Relaxed point defects in LaPd5 (P6/mmm)

Each is one defect in a periodic cell, named by the atoms that it adds and removes. Nearby atoms may have rearranged, and its site needn't be the most stable one. Unless it was free, the lattice is the bulk crystal's, which may come from another functional.

One La vacancy (La8Pd45), relaxed in r2SCAN:
53
Lattice="0 9.2603 0 8.0196 -4.6301 0 0 0 -13.3963" pbc="T T T"
Pd 4.01 -2.315 -11.22
Pd 6.674 -2.3 -11.156
Pd 2.69 0 -11.156
Pd 1.345 2.33 -11.156
Pd 4.01 2.315 -11.22
Pd 6.674 2.3 -11.156
Pd 0 4.63 -11.22
Pd 5.329 4.63 -11.156
Pd 1.345 6.93 -11.156
La 0 0 -9.053
La 5.346 0 -8.98
La 2.673 4.63 -8.98
Pd 5.334 -3.08 -8.934
Pd 2.686 -1.551 -8.934
Pd 2.686 1.551 -8.934
Pd 0 3.101 -8.934
Pd 5.334 3.08 -8.934
Pd 0 6.159 -8.934
Pd 4.01 -2.315 -6.698
Pd 6.683 -2.316 -6.698
Pd 2.672 0 -6.698
Pd 1.336 2.314 -6.698
Pd 4.01 2.315 -6.698
Pd 6.683 2.316 -6.698
Pd 0 4.63 -6.698
Pd 5.347 4.63 -6.698
Pd 1.336 6.946 -6.698
Pd 5.334 -3.08 -4.462
Pd 2.686 -1.551 -4.462
Pd 2.686 1.551 -4.462
Pd 0 3.101 -4.462
Pd 5.334 3.08 -4.462
Pd 0 6.159 -4.462
La 5.346 0 -4.417
La 2.673 4.63 -4.417
La 0 0 -4.344
Pd 4.01 -2.315 -2.177
Pd 6.674 -2.3 -2.241
Pd 2.69 0 -2.241
Pd 1.345 2.33 -2.241
Pd 4.01 2.315 -2.177
Pd 6.674 2.3 -2.241
Pd 0 4.63 -2.177
Pd 5.329 4.63 -2.241
Pd 1.345 6.93 -2.241
Pd 5.439 -3.14 0
Pd 2.58 -1.49 0
La 5.346 0 0
Pd 2.58 1.49 0
Pd 0 2.98 0
Pd 5.439 3.14 0
La 2.673 4.63 0
Pd 0 6.281 0

One Pd vacancy (La9Pd44), relaxed in r2SCAN:
53
Lattice="0 9.2603 0 8.0196 -4.6301 0 0 0 -13.3963" pbc="T T T"
Pd 6.694 -2.309 -11.27
Pd 1.326 2.321 -11.27
Pd 0 4.617 -11.27
Pd 4.015 -2.305 -11.154
Pd 2.662 0 -11.154
Pd 4.004 2.325 -11.154
Pd 6.677 2.306 -11.154
Pd 5.357 4.63 -11.154
Pd 1.342 6.936 -11.154
Pd 0 3.087 -8.996
Pd 5.382 -3.066 -8.943
Pd 2.673 -1.543 -8.923
La 5.334 0.007 -8.929
Pd 2.638 1.564 -8.943
Pd 5.346 3.087 -8.923
La 2.685 4.637 -8.929
Pd 0 6.133 -8.943
La 0 9.246 -8.929
Pd 4.019 -2.311 -6.698
Pd 6.695 -2.308 -6.698
Pd 2.665 0.006 -6.698
Pd 1.324 2.322 -6.698
Pd 4.001 2.319 -6.698
Pd 6.684 2.305 -6.698
Pd 0 4.616 -6.698
Pd 5.355 4.636 -6.698
Pd 1.336 6.935 -6.698
Pd 5.382 -3.066 -4.454
Pd 2.673 -1.543 -4.473
La 5.334 0.007 -4.467
Pd 2.638 1.564 -4.454
Pd 5.346 3.087 -4.473
La 2.685 4.637 -4.467
Pd 0 6.133 -4.454
La 0 9.246 -4.467
Pd 0 3.087 -4.4
Pd 4.015 -2.305 -2.242
Pd 2.662 0 -2.242
Pd 4.004 2.325 -2.242
Pd 6.677 2.306 -2.242
Pd 5.357 4.63 -2.242
Pd 1.342 6.936 -2.242
Pd 6.694 -2.309 -2.126
Pd 1.326 2.321 -2.126
Pd 0 4.617 -2.126
Pd 2.673 -1.543 0
La 5.501 -0.089 0
La 0 0.178 0
Pd 2.793 1.475 0
Pd 5.346 3.087 0
La 2.519 4.541 0
Pd 5.227 6.105 0
Pd 0 6.311 0
